Relaxed surfaces of ZnFe2 (Immm)

Miller indices refer to the conventional cell with roughly a = 2.9 Å, b = 3.1 Å, c = 8.3 Å. A slab's termination, or an adsorbate's site, needn't be the most stable one. Unless it was free, the lattice is the bulk crystal's, which may come from another functional.

A (001) slab (8 Fe and 4 Zn atoms, net moment 21.1 μB), relaxed in r2SCAN with the first 4 atoms held:
12
Lattice="2.8491 0 0 0 3.123 0 0 0 29.3336" pbc="T T F"
Fe 0 0 12.478
Zn 1.425 1.561 13.937
Fe 0 0 15.396
Fe 1.425 1.561 16.641
Fe 0 0 7.08
Fe 1.425 1.561 8.291
Zn 0 0 9.778
Fe 1.425 1.561 11.225
Zn 0 0 18.105
Fe 1.425 1.561 19.564
Fe 0 0 20.832
Zn 1.425 1.561 22.237

A (110) slab (10 Fe and 5 Zn atoms, net moment 26.7 μB), relaxed in r2SCAN:
15
Lattice="4.2273 0 0 -2.1137 4.1632 0 0 0 22.5591" pbc="T T F"
Zn 3.533 0 6.913
Fe 1.421 1.422 7.185
Fe -0.693 2.741 7.185
Fe -0.106 1.401 9.146
Fe 2.008 2.762 9.146
Zn 2.021 0 9.215
Zn 0.387 0 11.28
Fe 2.501 1.448 11.28
Fe 0.387 2.715 11.28
Zn 2.98 0 13.344
Fe 0.88 1.401 13.413
Fe -1.234 2.762 13.413
Fe -0.647 1.422 15.374
Fe 1.467 2.741 15.374
Zn 1.468 0 15.646

A (013) slab (10 Fe and 5 Zn atoms, net moment 26.6 μB), relaxed in r2SCAN:
15
Lattice="2.8491 0 0 1.4245 6.2671 0 0 0 22.5451" pbc="T T F"
Zn 2.849 2.29 7.016
Fe 1.425 0.119 7.176
Fe 1.425 4.432 7.211
Fe 2.849 0.585 9.113
Fe 1.425 2.611 9.169
Zn 2.849 4.741 9.306
Fe 2.849 2.863 11.147
Zn 1.425 0.736 11.273
Fe 1.425 4.876 11.398
Zn 1.425 2.997 13.24
Fe 2.849 0.887 13.432
Fe 2.849 5.128 13.376
Fe 2.849 3.307 15.334
Fe 1.425 1.353 15.369
Zn 1.425 5.449 15.53

A (103) slab (12 Fe and 6 Zn atoms, net moment 31.7 μB), relaxed in r2SCAN:
18
Lattice="3.123 0 0 -1.5615 5.9662 0 0 0 24.1826" pbc="T T F"
Fe 0 1.916 7.134
Zn 1.561 3.936 7.089
Fe 1.561 0.052 7.192
Fe 1.561 5.821 9.033
Fe 0 3.919 9.142
Zn 1.561 1.889 9.159
Fe 1.561 3.78 11.04
Zn 0 5.809 11.091
Fe 0 1.881 11.162
Fe 1.561 1.732 13.02
Zn 0 3.77 13.092
Fe 1.561 5.8 13.143
Zn 0 1.725 15.023
Fe 0 5.661 15.041
Fe 1.561 3.758 15.15
Fe 1.561 1.697 17.049
Fe 0 3.561 16.991
Zn 1.561 5.643 17.093

A (015) slab (32 Fe and 16 Zn atoms, net moment 85.1 μB), relaxed in r2SCAN:
48
Lattice="2.8491 0 0 0 17.6961 0 0 0 25.8954" pbc="T T F"
Zn 0 17.678 7.191
Fe 1.425 15.563 7.684
Fe 0 6.884 7.76
Fe 1.425 4.83 8.114
Fe 0 13.645 8.073
Zn 0 2.66 8.359
Zn 1.425 11.512 8.421
Fe 0 9.409 8.933
Fe 1.425 0.698 9.14
Fe 1.425 7.572 9.543
Fe 0 16.396 9.525
Zn 0 5.543 10.089
Zn 1.425 14.356 10.07
Fe 1.425 3.46 10.421
Fe 0 12.276 10.463
Fe 1.425 10.332 10.846
Fe 0 1.51 10.928
Zn 0 8.313 11.529
Zn 1.425 17.147 11.521
Fe 1.425 6.236 12.041
Fe 0 15.061 12.048
Fe 0 4.242 12.346
Fe 1.425 13.05 12.356
Zn 0 10.988 12.919
Zn 1.425 2.209 12.976
Fe 0 0.147 13.539
Fe 1.425 8.955 13.55
Fe 1.425 15.833 13.847
Fe 0 6.962 13.854
Zn 1.425 4.884 14.367
Zn 0 13.747 14.375
Fe 0 2.866 15.049
Fe 1.425 11.688 14.967
Fe 1.425 0.921 15.432
Fe 0 9.737 15.474
Zn 1.425 7.655 15.806
Zn 0 16.537 15.825
Fe 0 5.625 16.353
Fe 1.425 14.498 16.371
Fe 0 12.499 16.756
Fe 1.425 3.788 16.962
Zn 0 1.685 17.474
Zn 1.425 10.537 17.537
Fe 0 8.368 17.781
Fe 1.425 17.249 17.822
Fe 1.425 6.313 18.136
Fe 0 15.33 18.212
Zn 1.425 13.215 18.705
